Relaxed structures: R-3c AlF3(10-11) on Pnma LaAsTe(100)

4 cells of AlF3(10-11) on 2 of LaAsTe(100), with [2-31-1] along [010]; the film is strained by +4.8% and −1.7% in the plane and −0.6% along its normal. The learned potential PET-MAD placed the film on the substrate, for up to three pairs of terminations. DFT then relaxed up to 6 Å on each side of the interface, with the rest of the substrate held and the rest of the film rigid, and the same atoms of each slab alone.

The interface (40 Al, 24 As, 120 F, 24 La and 24 Te atoms), relaxed in r2SCAN+rVV10:
232
Lattice="8.3667 0 0 0 10.3601 0 0 0 60.48" pbc="T T F"
La 1.04 6.822 7.366
La 5.223 6.822 7.366
Te 3.129 8.959 8.165
Te 7.313 8.959 8.165
As 3.128 4.862 8.464
As 7.311 4.862 8.464
Te 1.052 1.614 9.87
Te 5.236 1.614 9.87
As 1.041 5.607 9.892
As 5.224 5.607 9.892
La 1.034 8.918 10.864
La 5.218 8.918 10.864
La 3.142 3.507 11.277
La 7.325 3.507 11.277
Te 3.133 6.813 12.259
Te 7.316 6.813 12.259
As 3.122 0.432 12.365
As 7.305 0.432 12.365
As 1.046 9.961 13.732
As 5.229 9.961 13.732
Te 1.046 3.619 13.764
Te 5.229 3.619 13.764
La 1.046 6.795 14.799
La 5.229 6.795 14.799
La 3.138 1.615 15.219
La 7.321 1.615 15.219
As 3.138 4.78 16.285
As 7.321 4.78 16.285
Te 3.138 8.799 16.254
Te 7.321 8.799 16.254
Te 1.046 1.561 17.713
Te 5.229 1.561 17.713
As 1.046 5.58 17.681
As 5.229 5.58 17.681
La 1.046 8.745 18.747
La 5.229 8.745 18.747
La 3.138 3.565 19.169
La 7.321 3.565 19.169
As 3.138 0.4 20.235
As 7.321 0.4 20.235
Te 3.138 6.741 20.203
Te 7.321 6.741 20.203
As 1.046 9.961 21.631
As 5.229 9.961 21.631
Te 1.046 3.619 21.662
Te 5.229 3.619 21.662
La 1.046 6.795 22.697
La 5.229 6.795 22.697
La 3.138 1.615 23.118
La 7.321 1.615 23.118
As 3.138 4.78 24.184
As 7.321 4.78 24.184
Te 3.138 8.799 24.152
Te 7.321 8.799 24.152
As 1.041 5.601 25.614
As 5.229 5.588 25.598
Te 1.046 1.577 25.675
Te 5.222 1.57 25.687
La 5.232 8.646 26.614
La 1.046 8.672 26.629
La 3.134 3.683 27.07
La 7.326 3.671 27.07
As 3.151 0.422 27.986
As 7.32 0.417 27.987
Te 3.129 6.735 27.992
Te 7.332 6.729 27.984
As 1.025 9.985 29.445
As 5.233 9.971 29.397
Te 1.044 3.685 29.731
Te 5.252 3.769 29.666
La 3.21 1.618 30.638
La 7.269 1.62 30.662
F 5.199 1.649 32.529
F 2.192 0.357 32.727
F 2.54 5.004 32.747
F 5.652 8.697 32.816
F 7.475 2.274 33.319
F 7.796 7.495 33.794
Al 5.893 2.236 33.976
Al 6.128 7.693 34.04
Al 1.645 4.956 34.094
Al 1.577 10.16 34.149
F 8.338 4.961 34.474
F 8.274 10.192 34.542
F 4.188 2.462 34.594
F 4.29 7.565 34.584
F 2.045 8.659 34.842
F 6.096 6.054 34.884
F 1.942 3.462 34.952
F 6.059 0.857 35.062
F 6.31 3.566 35.13
F 2.226 6.145 35.212
F 2.205 0.937 35.308
F 6.319 8.736 35.476
Al 7.149 5.012 35.86
Al 3.124 7.61 35.888
Al 3.056 2.443 35.958
Al 7.173 10.193 36.014
F 8.031 1.323 36.58
F 3.814 3.946 36.592
F 8.003 6.471 36.565
F 3.843 9.132 36.576
F 8.226 3.894 36.808
F 4.101 1.344 36.892
F 4.095 6.511 36.893
F 8.319 9.122 36.876
F 1.872 7.603 37.228
F 1.864 2.433 37.307
F 6.032 4.984 37.276
F 6.081 10.224 37.424
Al 0.168 2.471 37.901
Al 4.361 5.056 37.917
Al 0.186 7.628 37.88
Al 4.358 10.235 37.923
F 6.838 2.512 38.474
F 2.654 5.104 38.478
F 6.845 7.685 38.467
F 2.652 10.285 38.475
F 0.421 0.989 38.935
F 4.605 3.579 38.935
F 0.421 6.169 38.935
F 4.605 8.759 38.935
F 4.87 0.998 39.232
F 0.687 3.588 39.232
F 4.87 6.178 39.232
F 0.687 8.768 39.232
Al 5.705 2.512 39.863
Al 1.522 5.102 39.863
Al 5.705 7.692 39.863
Al 1.522 10.282 39.863
F 2.356 1.433 40.5
F 6.54 4.023 40.5
F 2.356 6.613 40.5
F 6.54 9.203 40.5
F 6.802 1.447 40.796
F 2.619 4.037 40.796
F 6.802 6.627 40.796
F 2.619 9.217 40.796
F 4.572 2.53 41.247
F 0.389 5.12 41.247
F 4.572 7.71 41.247
F 0.389 10.3 41.247
Al 2.878 2.579 41.822
Al 7.062 5.17 41.822
Al 2.878 7.76 41.822
Al 7.062 10.35 41.822
F 5.365 0.046 42.389
F 1.182 2.636 42.389
F 5.365 5.226 42.389
F 1.182 7.816 42.389
F 3.139 1.122 42.85
F 7.322 3.712 42.85
F 3.139 6.302 42.85
F 7.322 8.892 42.85
F 7.587 1.131 43.148
F 3.404 3.721 43.148
F 7.587 6.311 43.148
F 3.404 8.901 43.148
Al 4.239 0.055 43.778
Al 0.055 2.645 43.778
Al 4.239 5.235 43.778
Al 0.055 7.825 43.778
F 5.073 1.566 44.415
F 0.89 4.156 44.415
F 5.073 6.746 44.415
F 0.89 9.336 44.415
F 1.152 1.58 44.711
F 5.336 4.17 44.711
F 1.152 6.76 44.711
F 5.336 9.35 44.711
F 3.106 0.073 45.162
F 7.29 2.663 45.162
F 3.106 5.253 45.162
F 7.29 7.843 45.162
Al 1.412 0.123 45.737
Al 5.596 2.713 45.737
Al 1.412 5.303 45.737
Al 5.596 7.893 45.737
F 8.082 0.179 46.304
F 3.899 2.769 46.304
F 8.082 5.359 46.304
F 3.899 7.949 46.304
F 5.856 1.255 46.765
F 1.672 3.845 46.765
F 5.856 6.435 46.765
F 1.672 9.025 46.765
F 1.938 1.264 47.063
F 6.121 3.854 47.063
F 1.938 6.444 47.063
F 6.121 9.034 47.063
Al 6.908 0.158 47.705
Al 2.777 2.779 47.706
Al 6.908 5.338 47.705
Al 2.777 7.959 47.706
F 7.766 1.667 48.23
F 7.766 6.847 48.23
F 3.798 1.646 48.635
F 3.523 4.223 48.608
F 3.798 6.827 48.635
F 3.523 9.403 48.608
F 8.05 4.279 48.667
F 8.05 9.459 48.667
F 1.585 2.635 49.007
F 1.585 7.815 49.007
F 5.757 0.215 49.108
F 5.757 5.395 49.108
Al 8.301 2.706 49.531
Al 8.301 7.886 49.531
Al 4.034 0.387 49.886
Al 4.034 5.566 49.886
F 6.623 2.832 50.102
F 6.623 8.012 50.102
F 2.33 0.29 50.624
F 8.363 1.202 50.55
F 2.33 5.47 50.624
F 8.363 6.382 50.55
F 4.617 1.693 50.985
F 0.703 3.5 50.969
F 4.617 6.873 50.985
F 0.703 8.68 50.969
F 4.52 4.284 51.068
F 4.52 9.464 51.068
Al 0.624 5.121 51.549
Al 0.624 10.301 51.549
Al 5.801 3.245 51.595
Al 5.801 8.425 51.595
F 7.087 4.576 51.781
F 7.087 9.756 51.781
F 1.072 0.282 53.079
F 5.934 2.589 53.084
F 1.072 5.462 53.079
F 5.934 7.769 53.084

The strained slab of R-3c AlF3(10-11) alone (40 Al and 120 F atoms), relaxed in r2SCAN+rVV10:
160
Lattice="8.3667 0 0 0 10.3601 0 0 0 33.6" pbc="T T F"
F 1.947 0.002 6.534
F 1.947 5.18 6.537
F 5.669 2.904 6.574
F 5.666 8.077 6.576
F 7.847 2.273 7.925
F 7.846 7.454 7.924
Al 6.154 2.412 8.064
Al 1.531 5.012 8.084
Al 6.153 7.59 8.066
Al 1.531 10.195 8.082
F 4.281 2.418 8.597
F 8.268 4.942 8.559
F 4.279 7.596 8.596
F 8.268 10.126 8.558
F 2.058 3.563 8.86
F 2.059 8.747 8.858
F 6.061 0.857 8.968
F 6.057 6.034 8.969
F 2.204 1.025 9.134
F 2.205 6.201 9.136
F 6.272 3.601 9.383
F 6.273 8.784 9.381
Al 3.101 2.468 9.877
Al 3.099 7.648 9.876
Al 7.141 5.039 9.971
Al 7.142 10.221 9.971
F 8.001 1.329 10.587
F 3.828 3.958 10.597
F 8.001 6.506 10.59
F 3.826 9.138 10.597
F 4.051 1.335 10.884
F 8.255 3.946 10.872
F 4.045 6.514 10.884
F 8.252 9.129 10.879
F 1.841 2.45 11.207
F 1.845 7.623 11.212
F 6.041 5.061 11.377
F 6.042 10.246 11.377
Al 0.172 2.481 11.892
Al 4.342 5.074 11.924
Al 0.172 7.66 11.892
Al 4.343 10.254 11.924
F 6.835 2.532 12.479
F 2.639 5.122 12.481
F 6.836 7.715 12.479
F 2.641 10.298 12.482
F 0.412 1.008 12.938
F 4.595 3.598 12.938
F 0.412 6.188 12.938
F 4.595 8.778 12.938
F 4.861 1.017 13.236
F 0.677 3.607 13.236
F 4.861 6.197 13.236
F 0.677 8.787 13.236
Al 5.695 2.531 13.866
Al 1.512 5.121 13.866
Al 5.695 7.711 13.866
Al 1.512 10.301 13.866
F 2.346 1.452 14.503
F 6.53 4.042 14.503
F 2.346 6.632 14.503
F 6.53 9.222 14.503
F 6.792 1.466 14.799
F 2.609 4.056 14.799
F 6.792 6.646 14.799
F 2.609 9.236 14.799
F 4.563 2.549 15.25
F 0.379 5.139 15.25
F 4.563 7.729 15.25
F 0.379 10.319 15.25
Al 7.052 0.009 15.825
Al 2.869 2.599 15.825
Al 7.052 5.189 15.825
Al 2.869 7.779 15.825
F 5.355 0.065 16.392
F 1.172 2.655 16.392
F 5.355 5.245 16.392
F 1.172 7.836 16.392
F 3.129 1.141 16.853
F 7.312 3.731 16.853
F 3.129 6.321 16.853
F 7.312 8.911 16.853
F 7.578 1.15 17.151
F 3.394 3.74 17.151
F 7.578 6.33 17.151
F 3.394 8.92 17.151
Al 4.229 0.074 17.781
Al 0.046 2.664 17.781
Al 4.229 5.254 17.781
Al 0.046 7.844 17.781
F 5.064 1.585 18.418
F 0.88 4.175 18.418
F 5.064 6.765 18.418
F 0.88 9.355 18.418
F 1.143 1.599 18.714
F 5.326 4.189 18.714
F 1.143 6.78 18.714
F 5.326 9.37 18.714
F 3.097 0.092 19.165
F 7.28 2.682 19.165
F 3.097 5.272 19.165
F 7.28 7.862 19.165
Al 1.403 0.142 19.741
Al 5.586 2.732 19.741
Al 1.403 5.322 19.741
Al 5.586 7.912 19.741
F 8.073 0.199 20.307
F 3.889 2.789 20.307
F 8.073 5.379 20.307
F 3.889 7.969 20.307
F 5.846 1.274 20.768
F 1.663 3.864 20.768
F 5.846 6.454 20.768
F 1.663 9.044 20.768
F 1.928 1.283 21.066
F 6.112 3.873 21.066
F 1.928 6.463 21.066
F 6.112 9.053 21.066
Al 6.898 0.177 21.708
Al 2.767 2.799 21.709
Al 6.898 5.358 21.708
Al 2.767 7.979 21.709
F 7.757 1.686 22.233
F 7.757 6.866 22.233
F 3.789 1.666 22.637
F 3.514 4.242 22.611
F 3.789 6.846 22.637
F 3.514 9.422 22.611
F 8.04 4.299 22.67
F 8.04 9.479 22.67
F 1.576 2.654 23.01
F 1.576 7.834 23.01
F 5.748 0.234 23.111
F 5.748 5.414 23.111
Al 8.292 2.725 23.534
Al 8.292 7.905 23.534
Al 4.024 0.406 23.889
Al 4.024 5.586 23.889
F 6.613 2.851 24.105
F 6.613 8.031 24.105
F 2.32 0.309 24.627
F 8.354 1.221 24.553
F 2.32 5.489 24.627
F 8.354 6.401 24.553
F 4.608 1.713 24.988
F 0.694 3.519 24.972
F 4.608 6.893 24.988
F 0.694 8.7 24.972
F 4.511 4.304 25.071
F 4.511 9.484 25.071
Al 5.791 3.264 25.598
Al 0.614 5.141 25.552
Al 5.791 8.444 25.598
Al 0.614 10.321 25.552
F 7.078 4.595 25.784
F 7.078 9.775 25.784
F 1.062 0.302 27.082
F 5.925 2.608 27.087
F 1.062 5.482 27.082
F 5.925 7.788 27.087
